Relaxed structures from a DFT study of the gas-phase reaction HfI4 + SiH3OSiOSiH3 → Hf(SiI(OSiH3)2)I3; second reactant: a molecular model of a twofold Si, surface modeled: silica

They can include metastable forms and fragments. Learned potentials proposed many of the starting structures.

A free molecule (6 H, 1 Hf, 4 I, 2 O and 3 Si atoms, singlet), relaxed in ωB97X-D3(BJ):
16
pbc="F F F"
Hf -1.94 -0.035 0.84
I -1.531 1.286 3.096
I -1.992 -2.598 1.619
I -4.367 0.461 -0.208
Si 2.721 1.556 1.111
H 3.97 1.137 1.784
H 3.015 2.484 -0.006
H 1.795 2.195 2.076
O 2.018 0.187 0.489
Si 0.554 -0.285 0.022
I -0.703 1.909 -0.895
O 0.706 -1.212 -1.322
Si -0.714 -1.691 -2.019
H -0.854 -3.159 -1.982
H -1.849 -1.101 -1.222
H -0.829 -1.133 -3.382

The reactants' complex (6 H, 1 Hf, 4 I, 2 O and 3 Si atoms, singlet), relaxed in ωB97X-D3(BJ):
16
pbc="F F F"
Hf -1.725 0.648 1.484
I 0.002 0.889 3.488
I -1.122 1.98 -0.899
I -3.713 2.381 1.993
I -2.866 -1.743 1.296
Si 2.791 1.338 0.707
H 3.323 0.813 1.985
H 3.902 1.602 -0.238
H 2.017 2.581 0.941
O 1.815 0.197 0.012
Si 0.269 -0.264 -0.036
O 0.159 -1.315 -1.256
Si -0.975 -2.106 -2.166
H -1.285 -3.409 -1.535
H -2.2 -1.277 -2.267
H -0.392 -2.316 -3.511
